Relaxed structures from a DFT study of these cases:
- tetrakis(dimethylamido)zirconium adsorbed on Cu2O(100) with 5.6 bridging OH per nm² (a model of copper's native oxide)
- the reaction O-H* + Zr(NMe2)4 → O-Zr(NMe2)3* + HNMe2 (Zr(NMe2)4 = tetrakis(dimethylamido)zirconium) on Cu2O(100) with 5.6 bridging OH per nm² (a model of copper's native oxide)
- the reaction Zr(NMe2)4 → Zr(NMe2)3* + NMe2* (with further changes of bonds; Zr(NMe2)4 = tetrakis(dimethylamido)zirconium) on Cu2O(100) with 5.6 bridging OH per nm² (a model of copper's native oxide)

They can include metastable forms and reference structures, such as a clean host or a free molecule. Learned potentials proposed many of the starting structures, and made any amorphous part.

A slab (Cu64H16O40), relaxed in r2SCAN+rVV10 with the first 56 atoms held:
120
Lattice="11.9648 0 0 0 11.9648 0 0 0 32.5" pbc="T T F"
H 2.984 0.804 6.008
H 8.967 0.816 6.012
H 5.975 3.802 6.002
H 11.955 3.81 6.005
H 2.991 6.791 6.003
H 8.97 6.787 6
H -0.001 9.783 6.015
H 5.982 9.79 6.003
O 5.976 2.989 6.521
O 11.957 2.994 6.521
O 2.989 5.976 6.522
O 8.971 5.975 6.521
O 5.98 8.975 6.521
O 11.962 8.967 6.53
O 2.984 11.954 6.526
O 8.966 11.963 6.525
Cu 1.565 0.014 7.71
Cu 4.402 0.014 7.711
Cu 7.549 0.019 7.712
Cu 10.384 0.017 7.71
Cu 1.411 3.013 7.706
Cu 4.558 3.011 7.706
Cu 7.394 3.013 7.707
Cu 10.54 3.014 7.707
Cu 1.57 6.001 7.706
Cu 4.406 5.999 7.708
Cu 7.552 5.999 7.706
Cu 10.388 6.001 7.708
Cu 1.416 8.988 7.714
Cu 4.563 8.997 7.706
Cu 7.397 8.995 7.708
Cu 10.542 8.988 7.713
O 5.975 0.001 8.656
O 2.984 2.988 8.651
O 8.967 2.99 8.653
O 5.98 5.982 8.652
O 11.962 5.983 8.652
O 2.992 8.972 8.655
O 8.968 8.971 8.656
O 11.957 11.963 8.655
Cu 2.983 1.487 9.714
Cu 5.978 1.505 9.71
Cu 8.969 1.488 9.714
Cu 11.958 1.503 9.708
Cu 2.985 4.491 9.708
Cu 5.98 4.481 9.716
Cu 8.97 4.493 9.71
Cu 11.96 4.482 9.714
Cu 2.989 7.469 9.715
Cu 5.978 7.486 9.708
Cu 8.969 7.469 9.718
Cu 11.961 7.485 9.71
Cu 2.986 10.476 9.71
Cu 5.977 10.464 9.718
Cu 8.969 10.476 9.71
Cu 11.958 10.46 9.715
O 0.003 2.99 10.788
O 5.982 2.99 10.791
O 2.984 5.977 10.789
O 8.958 5.978 10.793
O 0.001 8.97 10.792
O 5.989 8.971 10.79
O 2.981 11.962 10.791
O 8.974 11.962 10.79
Cu 1.496 2.986 11.861
Cu 4.493 2.986 11.867
Cu 7.476 2.984 11.863
Cu 10.479 2.982 11.865
Cu 1.493 5.975 11.864
Cu 4.476 5.973 11.863
Cu 7.47 5.974 11.872
Cu 10.456 5.975 11.861
Cu 1.498 8.962 11.86
Cu 4.499 8.965 11.865
Cu 7.481 8.963 11.864
Cu 10.479 8.966 11.87
Cu 1.494 11.958 11.871
Cu 4.478 11.956 11.859
Cu 7.484 11.957 11.866
Cu 10.466 11.956 11.865
O 2.994 2.985 12.929
O 8.979 2.978 12.925
O 5.97 5.971 12.935
O 11.956 5.975 12.923
O 2.999 8.957 12.925
O 8.98 8.962 12.932
O 5.98 11.955 12.921
O 11.961 11.954 12.935
Cu 3.015 1.409 13.873
Cu 8.996 1.406 13.875
Cu 0.018 1.565 13.876
Cu 6.003 1.56 13.873
Cu 0.025 4.404 13.874
Cu 6.008 4.397 13.88
Cu 8.985 4.55 13.873
Cu 2.989 4.556 13.879
Cu 2.999 7.388 13.878
Cu 8.982 7.388 13.876
Cu 0.026 7.543 13.876
Cu 6.008 7.545 13.877
Cu 0.031 10.381 13.879
Cu 6.013 10.385 13.872
Cu 3.011 10.531 13.87
Cu 8.988 10.536 13.876
O 0.003 2.985 15.058
O 5.985 2.976 15.061
O 2.953 5.972 15.065
O 8.952 5.967 15.059
O 0.015 8.961 15.061
O 5.995 8.967 15.058
O 2.988 11.951 15.052
O 8.966 11.954 15.062
H 0.815 2.981 15.58
H 6.796 2.972 15.584
H 3.756 5.966 15.6
H 9.76 5.968 15.587
H 0.829 8.958 15.58
H 6.807 8.967 15.579
H 3.794 11.949 15.582
H 9.776 11.951 15.587

A slab (C6Cu64H33N3O40Zr), relaxed in r2SCAN+rVV10 with the first 56 atoms held:
147
Lattice="11.9648 0 0 0 11.9648 0 0 0 32.5" pbc="T T F"
H 2.984 0.804 6.008
H 8.967 0.816 6.012
H 5.975 3.802 6.002
H 11.955 3.81 6.005
H 2.991 6.791 6.003
H 8.97 6.787 6
H -0.001 9.783 6.015
H 5.982 9.79 6.003
O 5.976 2.989 6.521
O 11.957 2.994 6.521
O 2.989 5.976 6.522
O 8.971 5.975 6.521
O 5.98 8.975 6.521
O 11.962 8.967 6.53
O 2.984 11.954 6.526
O 8.966 11.963 6.525
Cu 1.565 0.014 7.71
Cu 4.402 0.014 7.711
Cu 7.549 0.019 7.712
Cu 10.384 0.017 7.71
Cu 1.411 3.013 7.706
Cu 4.558 3.011 7.706
Cu 7.394 3.013 7.707
Cu 10.54 3.014 7.707
Cu 1.57 6.001 7.706
Cu 4.406 5.999 7.708
Cu 7.552 5.999 7.706
Cu 10.388 6.001 7.708
Cu 1.416 8.988 7.714
Cu 4.563 8.997 7.706
Cu 7.397 8.995 7.708
Cu 10.542 8.988 7.713
O 5.975 0.001 8.656
O 2.984 2.988 8.651
O 8.967 2.99 8.653
O 5.98 5.982 8.652
O 11.962 5.983 8.652
O 2.992 8.972 8.655
O 8.968 8.971 8.656
O 11.957 11.963 8.655
Cu 2.983 1.487 9.714
Cu 5.978 1.505 9.71
Cu 8.969 1.488 9.714
Cu 11.958 1.503 9.708
Cu 2.985 4.491 9.708
Cu 5.98 4.481 9.716
Cu 8.97 4.493 9.71
Cu 11.96 4.482 9.714
Cu 2.989 7.469 9.715
Cu 5.978 7.486 9.708
Cu 8.969 7.469 9.718
Cu 11.961 7.485 9.71
Cu 2.986 10.476 9.71
Cu 5.977 10.464 9.718
Cu 8.969 10.476 9.71
Cu 11.958 10.46 9.715
O 5.996 2.991 10.791
O 11.945 2.991 10.789
O 2.982 5.976 10.786
O 8.929 5.978 10.793
O 6.003 8.971 10.789
O 11.948 8.971 10.79
O 2.974 11.96 10.792
O 9.02 11.962 10.793
Cu 1.482 2.958 11.85
Cu 1.467 5.967 11.831
Cu 1.487 8.975 11.845
Cu 4.488 11.958 11.839
Cu 1.501 0.016 11.896
Cu 7.522 0.003 11.857
Cu 10.495 0.025 11.897
Cu 4.5 2.96 11.855
Cu 7.481 2.989 11.875
Cu 10.467 2.998 11.879
Cu 4.47 5.968 11.865
Cu 7.443 5.975 11.878
Cu 10.42 5.98 11.863
Cu 4.507 8.963 11.853
Cu 7.489 8.979 11.873
Cu 10.473 8.974 11.883
O 6.003 0.009 12.888
O 2.991 2.912 12.899
O 8.974 2.997 12.95
O 11.933 5.983 12.899
O 2.995 8.955 12.895
O 0.018 0.06 12.985
O 5.95 5.974 12.952
O 8.981 8.982 12.951
Cu 2.96 4.516 13.79
Cu 2.931 7.369 13.818
Cu 0.038 7.566 13.832
Cu 3.053 1.347 13.86
Cu 8.999 1.425 13.895
Cu 5.993 1.565 13.864
Cu 5.964 4.392 13.887
Cu 11.952 4.427 13.875
Cu 8.912 4.572 13.893
Cu 8.905 7.406 13.89
Cu 5.985 7.57 13.864
Cu 0.07 10.433 13.894
Cu 6.005 10.412 13.85
Cu 3.054 10.506 13.867
Cu 9.008 10.559 13.891
Cu 0.059 1.62 13.959
O 2.893 5.933 14.932
O 0.053 8.98 15.031
O 5.958 9.001 15.041
O 8.997 0.008 15.083
O 5.949 2.967 15.072
O 11.937 3.055 15.1
O 8.799 5.99 15.075
O 3.097 11.905 15.068
H 3.95 11.9 15.521
H 9.826 0.015 15.577
H 6.772 2.974 15.578
H 9.576 5.997 15.647
H 0.866 8.931 15.552
H 6.767 8.994 15.569
H 0.727 3.182 15.727
H 5.487 6.466 16.305
H 3.7 2.998 16.421
H 11.582 5.619 16.461
H 11.055 7.309 16.634
H 2.562 1.685 16.737
Zr 2.413 5.602 16.815
C 2.925 2.651 17.115
N 1.839 3.62 17.222
C 11.561 6.479 17.153
C 5.477 6.28 17.383
H 6.169 5.45 17.59
N 0.942 6.838 17.555
N 4.136 5.979 17.827
H 0.388 2.216 17.862
H 5.875 7.176 17.882
H 10.941 6.183 18.015
H 0.509 8.859 18.01
H 3.407 2.469 18.088
C 0.834 3.173 18.171
H 0.024 3.902 18.249
C 0.966 7.965 18.46
H 1.995 8.21 18.731
H 1.258 3.024 19.176
C 4.052 5.708 19.249
H 0.409 7.754 19.386
H 3.025 5.442 19.534
H 4.701 4.874 19.551
H 4.334 6.586 19.848

A slab (C6Cu64H33N3O40Zr), relaxed in r2SCAN+rVV10 with the first 56 atoms held:
147
Lattice="11.9648 0 0 0 11.9648 0 0 0 32.5" pbc="T T F"
H 2.984 0.804 6.008
H 8.967 0.816 6.012
H 5.975 3.802 6.002
H 11.955 3.81 6.005
H 2.991 6.791 6.003
H 8.97 6.787 6
H -0.001 9.783 6.015
H 5.982 9.79 6.003
O 5.976 2.989 6.521
O 11.957 2.994 6.521
O 2.989 5.976 6.522
O 8.971 5.975 6.521
O 5.98 8.975 6.521
O 11.962 8.967 6.53
O 2.984 11.954 6.526
O 8.966 11.963 6.525
Cu 1.565 0.014 7.71
Cu 4.402 0.014 7.711
Cu 7.549 0.019 7.712
Cu 10.384 0.017 7.71
Cu 1.411 3.013 7.706
Cu 4.558 3.011 7.706
Cu 7.394 3.013 7.707
Cu 10.54 3.014 7.707
Cu 1.57 6.001 7.706
Cu 4.406 5.999 7.708
Cu 7.552 5.999 7.706
Cu 10.388 6.001 7.708
Cu 1.416 8.988 7.714
Cu 4.563 8.997 7.706
Cu 7.397 8.995 7.708
Cu 10.542 8.988 7.713
O 5.975 0.001 8.656
O 2.984 2.988 8.651
O 8.967 2.99 8.653
O 5.98 5.982 8.652
O 11.962 5.983 8.652
O 2.992 8.972 8.655
O 8.968 8.971 8.656
O 11.957 11.963 8.655
Cu 2.983 1.487 9.714
Cu 5.978 1.505 9.71
Cu 8.969 1.488 9.714
Cu 11.958 1.503 9.708
Cu 2.985 4.491 9.708
Cu 5.98 4.481 9.716
Cu 8.97 4.493 9.71
Cu 11.96 4.482 9.714
Cu 2.989 7.469 9.715
Cu 5.978 7.486 9.708
Cu 8.969 7.469 9.718
Cu 11.961 7.485 9.71
Cu 2.986 10.476 9.71
Cu 5.977 10.464 9.718
Cu 8.969 10.476 9.71
Cu 11.958 10.46 9.715
O 5.991 2.991 10.791
O 11.943 2.99 10.789
O 2.981 5.976 10.787
O 8.919 5.978 10.792
O 6.007 8.971 10.788
O 11.955 8.972 10.79
O 2.974 11.959 10.791
O 9.018 11.962 10.793
Cu 1.462 5.967 11.826
Cu 1.494 8.964 11.845
Cu 4.489 11.963 11.836
Cu 1.501 0.011 11.894
Cu 7.519 0.014 11.855
Cu 10.495 0.021 11.895
Cu 1.477 2.96 11.851
Cu 4.494 2.967 11.856
Cu 7.474 2.99 11.877
Cu 10.462 2.998 11.877
Cu 4.462 5.966 11.877
Cu 7.436 5.971 11.882
Cu 10.413 5.982 11.857
Cu 4.515 8.949 11.855
Cu 7.497 8.981 11.866
Cu 10.478 8.975 11.881
O 6 0.031 12.887
O 2.986 2.919 12.901
O 8.969 2.996 12.948
O 11.927 5.985 12.892
O 3.004 8.925 12.896
O 8.986 8.985 12.949
O 0.019 0.054 12.982
O 5.945 5.97 12.961
Cu 3.047 1.346 13.85
Cu 2.914 4.516 13.803
Cu 2.902 7.352 13.836
Cu 0.022 7.565 13.831
Cu 6.032 10.428 13.839
Cu 9 1.427 13.898
Cu 5.978 1.581 13.874
Cu 5.949 4.399 13.91
Cu 11.932 4.426 13.866
Cu 8.924 4.57 13.893
Cu 8.923 7.407 13.888
Cu 6.016 7.565 13.869
Cu 0.068 10.428 13.894
Cu 3.055 10.482 13.856
Cu 9.008 10.562 13.889
Cu 0.041 1.616 13.953
O 2.815 5.923 14.95
O 0.041 8.977 15.034
O 6.023 9.014 15.025
O 3.091 11.891 15.044
O 8.995 0.009 15.084
O 5.919 2.974 15.094
O 11.905 3.053 15.095
O 8.825 5.991 15.074
H 6.845 9.014 15.532
H 3.938 11.889 15.508
H 9.821 0.013 15.584
H 6.732 2.978 15.615
H 9.607 5.996 15.639
H 0.854 8.923 15.554
H 0.691 3.174 15.717
H 3.683 2.994 16.429
H 11.609 5.576 16.501
H 2.477 1.707 16.564
H 11.088 7.272 16.613
H 4.477 7.595 16.599
Zr 2.417 5.555 16.865
H 5.925 6.653 16.962
C 2.878 2.599 17.065
C 11.585 6.458 17.164
N 1.844 3.6 17.293
C 4.98 7.026 17.389
N 0.963 6.826 17.569
H 0.302 2.226 17.776
N 4.145 5.943 17.87
H 0.526 8.862 17.945
H 3.338 2.27 18.01
H 10.955 6.193 18.028
C 0.811 3.11 18.188
H 5.229 7.733 18.193
H 0.055 3.878 18.359
C 0.98 7.985 18.431
H 5.732 4.711 18.524
H 2.006 8.237 18.704
C 4.792 5.151 18.89
H 1.231 2.82 19.162
H 4.143 4.335 19.215
H 0.416 7.808 19.359
H 5.037 5.757 19.774

A slab (C8Cu64H40N4O40Zr), relaxed in r2SCAN+rVV10 with the first 56 atoms held:
157
Lattice="11.9648 0 0 0 11.9648 0 0 0 32.5" pbc="T T F"
H 2.984 0.804 6.008
H 8.967 0.816 6.012
H 5.975 3.802 6.002
H 11.955 3.81 6.005
H 2.991 6.791 6.003
H 8.97 6.787 6
H -0.001 9.783 6.015
H 5.982 9.79 6.003
O 5.976 2.989 6.521
O 11.957 2.994 6.521
O 2.989 5.976 6.522
O 8.971 5.975 6.521
O 5.98 8.975 6.521
O 11.962 8.967 6.53
O 2.984 11.954 6.526
O 8.966 11.963 6.525
Cu 1.565 0.014 7.71
Cu 4.402 0.014 7.711
Cu 7.549 0.019 7.712
Cu 10.384 0.017 7.71
Cu 1.411 3.013 7.706
Cu 4.558 3.011 7.706
Cu 7.394 3.013 7.707
Cu 10.54 3.014 7.707
Cu 1.57 6.001 7.706
Cu 4.406 5.999 7.708
Cu 7.552 5.999 7.706
Cu 10.388 6.001 7.708
Cu 1.416 8.988 7.714
Cu 4.563 8.997 7.706
Cu 7.397 8.995 7.708
Cu 10.542 8.988 7.713
O 5.975 0.001 8.656
O 2.984 2.988 8.651
O 8.967 2.99 8.653
O 5.98 5.982 8.652
O 11.962 5.983 8.652
O 2.992 8.972 8.655
O 8.968 8.971 8.656
O 11.957 11.963 8.655
Cu 2.983 1.487 9.714
Cu 5.978 1.505 9.71
Cu 8.969 1.488 9.714
Cu 11.958 1.503 9.708
Cu 2.985 4.491 9.708
Cu 5.98 4.481 9.716
Cu 8.97 4.493 9.71
Cu 11.96 4.482 9.714
Cu 2.989 7.469 9.715
Cu 5.978 7.486 9.708
Cu 8.969 7.469 9.718
Cu 11.961 7.485 9.71
Cu 2.986 10.476 9.71
Cu 5.977 10.464 9.718
Cu 8.969 10.476 9.71
Cu 11.958 10.46 9.715
O 2.932 0.002 10.791
O 0.066 2.98 10.792
O 5.943 2.988 10.799
O 2.849 5.982 10.78
O 8.819 5.975 10.777
O 0.171 8.968 10.779
O 6.028 8.977 10.791
O 9.053 11.963 10.795
Cu 4.46 0.03 11.815
Cu 7.525 0.048 11.826
Cu 7.468 2.944 11.842
Cu 10.521 2.942 11.843
Cu 1.316 5.941 11.806
Cu 10.31 5.89 11.838
Cu 4.346 6.006 11.83
Cu 7.275 5.98 11.795
Cu 1.716 8.95 11.799
Cu 10.605 8.931 11.779
Cu 7.594 8.971 11.778
Cu 1.552 3.065 11.891
Cu 4.46 3.114 11.899
Cu 4.569 8.941 11.917
Cu 1.489 11.859 11.935
Cu 10.555 11.872 11.879
O 5.984 0.09 12.842
O 9.119 8.881 12.838
O 9.003 2.935 12.882
O 11.797 5.819 12.886
O 5.807 6.05 12.92
O 3 3.267 13.023
O 3.102 8.866 13.013
O 0.024 11.717 13.051
Cu 8.755 7.258 13.668
Cu 9.119 1.36 13.819
Cu 3.026 1.602 13.814
Cu 5.911 1.642 13.825
Cu 0.088 4.218 13.816
Cu 8.645 4.508 13.768
Cu 6.168 7.667 13.758
Cu 0.207 10.033 13.82
Cu 3.093 10.543 13.804
Cu 6.308 10.498 13.754
Cu 9.216 10.475 13.769
Cu 0.152 1.374 13.907
Cu 5.84 4.462 13.86
Cu 2.768 4.936 13.859
H 1.099 7.981 13.971
Cu 10.988 6.347 14.492
O 0.518 8.379 14.643
Cu 3.791 8.246 14.675
O 8.105 5.929 14.84
O 3.087 0.091 14.889
O 2.523 6.408 14.909
O 6.724 9.082 14.864
O 0.151 2.826 15.05
O 5.814 3.03 15.047
H 7.686 9.066 14.985
O 9.221 11.883 14.98
H 3.914 0.119 15.386
H 10.078 11.925 15.424
H 0.988 2.872 15.532
H 6.621 3.048 15.576
H 8.653 5.938 15.635
H 3.056 4.238 16.213
Zr 1.165 6.843 16.242
H 10.546 8.655 16.253
N 10.85 6.569 16.382
H 0.871 9.955 16.37
H 4.731 6.143 16.459
H 6.192 7.149 16.483
N 4.378 8.211 16.544
H 9.097 7.752 16.725
H 5.867 9.688 16.732
H 10.875 4.511 16.846
C 10.194 7.8 16.835
C 5.188 7.032 16.893
H 9.279 5.25 17.043
H 3.442 8.097 16.96
H 4.203 10.252 16.993
C 2.621 4.154 17.212
C 10.363 5.424 17.154
C 4.907 9.439 17.172
H 2.126 3.17 17.297
C 1.174 9.783 17.405
N 1.701 5.241 17.476
N 1.582 8.401 17.615
H 1.991 10.485 17.627
H 3.449 4.137 17.939
H 10.406 7.991 17.897
H 5.255 6.914 17.983
H 0.332 10.057 18.062
H 10.519 5.579 18.228
H 5.02 9.295 18.252
C 1.14 5.081 18.804
H 0.541 4.162 18.889
C 2.074 8.247 18.973
H 0.5 5.925 19.071
H 2.505 7.257 19.124
H 2.849 8.993 19.203
H 1.932 5.019 19.567
H 1.277 8.39 19.72

A slab (C8Cu64H40N4O40Zr), relaxed in r2SCAN+rVV10 with the first 56 atoms held:
157
Lattice="11.9648 0 0 0 11.9648 0 0 0 32.5" pbc="T T F"
H 2.984 0.804 6.008
H 8.967 0.816 6.012
H 5.975 3.802 6.002
H 11.955 3.81 6.005
H 2.991 6.791 6.003
H 8.97 6.787 6
H -0.001 9.783 6.015
H 5.982 9.79 6.003
O 5.976 2.989 6.521
O 11.957 2.994 6.521
O 2.989 5.976 6.522
O 8.971 5.975 6.521
O 5.98 8.975 6.521
O 11.962 8.967 6.53
O 2.984 11.954 6.526
O 8.966 11.963 6.525
Cu 1.565 0.014 7.71
Cu 4.402 0.014 7.711
Cu 7.549 0.019 7.712
Cu 10.384 0.017 7.71
Cu 1.411 3.013 7.706
Cu 4.558 3.011 7.706
Cu 7.394 3.013 7.707
Cu 10.54 3.014 7.707
Cu 1.57 6.001 7.706
Cu 4.406 5.999 7.708
Cu 7.552 5.999 7.706
Cu 10.388 6.001 7.708
Cu 1.416 8.988 7.714
Cu 4.563 8.997 7.706
Cu 7.397 8.995 7.708
Cu 10.542 8.988 7.713
O 5.975 0.001 8.656
O 2.984 2.988 8.651
O 8.967 2.99 8.653
O 5.98 5.982 8.652
O 11.962 5.983 8.652
O 2.992 8.972 8.655
O 8.968 8.971 8.656
O 11.957 11.963 8.655
Cu 2.983 1.487 9.714
Cu 5.978 1.505 9.71
Cu 8.969 1.488 9.714
Cu 11.958 1.503 9.708
Cu 2.985 4.491 9.708
Cu 5.98 4.481 9.716
Cu 8.97 4.493 9.71
Cu 11.96 4.482 9.714
Cu 2.989 7.469 9.715
Cu 5.978 7.486 9.708
Cu 8.969 7.469 9.718
Cu 11.961 7.485 9.71
Cu 2.986 10.476 9.71
Cu 5.977 10.464 9.718
Cu 8.969 10.476 9.71
Cu 11.958 10.46 9.715
O 2.953 0.004 10.789
O 5.993 2.99 10.789
O 11.958 2.982 10.782
O 2.824 5.979 10.796
O 8.851 5.974 10.793
O 0.116 8.967 10.788
O 6.129 8.975 10.777
O 9.025 11.963 10.791
Cu 1.71 8.979 11.731
Cu 4.491 0.037 11.804
Cu 4.489 3.098 11.844
Cu 1.296 5.951 11.845
Cu 4.33 6.011 11.84
Cu 7.319 5.998 11.838
Cu 10.577 8.92 11.838
Cu 4.645 8.975 11.85
Cu 7.524 0.03 11.852
Cu 1.488 3.032 11.852
Cu 7.487 2.964 11.865
Cu 10.473 2.959 11.862
Cu 10.322 5.94 11.894
Cu 7.632 8.938 11.852
Cu 10.508 11.847 11.884
Cu 1.48 11.891 11.899
O 5.992 0.072 12.871
O 8.987 2.949 12.938
O 2.989 3.192 12.904
O 5.809 6.077 12.914
O 9.123 8.845 12.948
O 3.15 8.963 12.889
O 11.798 5.903 12.973
O 0.007 11.727 13.004
Cu 3.118 10.651 13.707
Cu 3.046 1.585 13.786
Cu 5.921 1.642 13.826
Cu 11.9 4.24 13.821
Cu 5.85 4.483 13.837
Cu 2.576 4.736 13.841
Cu 8.759 7.233 13.81
Cu 6.101 7.656 13.844
Cu 0.365 10.073 13.753
Cu 6.236 10.486 13.822
Cu 9.097 10.474 13.813
Cu 0.03 1.379 13.868
Cu 9.059 1.362 13.857
Cu 8.649 4.505 13.856
H 1.148 7.905 13.879
Cu 11.158 6.519 14.628
Cu 3.623 8.382 14.606
O 0.795 8.454 14.598
O 3.112 0.121 14.904
O 0 2.814 15.025
O 5.791 3.051 15.018
O 8.162 5.887 14.992
O 6.484 9.082 14.996
O 9.101 11.886 15.017
O 2.162 5.975 15.167
H 7.411 9.057 15.271
H 3.949 0.127 15.386
H 0.849 2.835 15.485
H 9.94 11.906 15.495
H 6.574 3.082 15.581
H 8.764 5.874 15.749
H 10.595 9.096 15.81
H 2.652 5.575 15.901
H 1.301 10.72 16.005
H 4.468 6.109 16.225
H 9.158 8.181 16.306
N 10.997 7.106 16.417
Zr 1.392 7.613 16.543
N 3.687 8.08 16.469
C 10.228 8.35 16.52
H 5.668 7.324 16.634
C 4.635 7.009 16.822
H 3.47 10.134 16.934
H 0.901 4.43 16.964
H 5.144 9.545 16.97
C 0.931 10.693 17.034
H 11.874 11.115 17.041
H 10.83 5.156 17.225
C 4.104 9.29 17.201
H 9.371 6.146 17.422
C 10.474 6.168 17.412
H 10.292 8.776 17.53
N 0.948 9.355 17.572
H 1.562 11.384 17.615
C 1.369 4.695 17.915
H 4.55 6.746 17.883
H 2.294 4.103 18.023
N 1.637 6.113 17.966
H 4.022 9.134 18.286
H 10.774 6.456 18.43
H 0.691 4.373 18.72
C 0.519 9.363 18.956
H 11.532 9.904 19.074
C 2.242 6.477 19.233
H 2.563 7.523 19.233
H 0.366 8.35 19.333
H 3.128 5.862 19.447
H 1.252 9.862 19.61
H 1.544 6.343 20.075
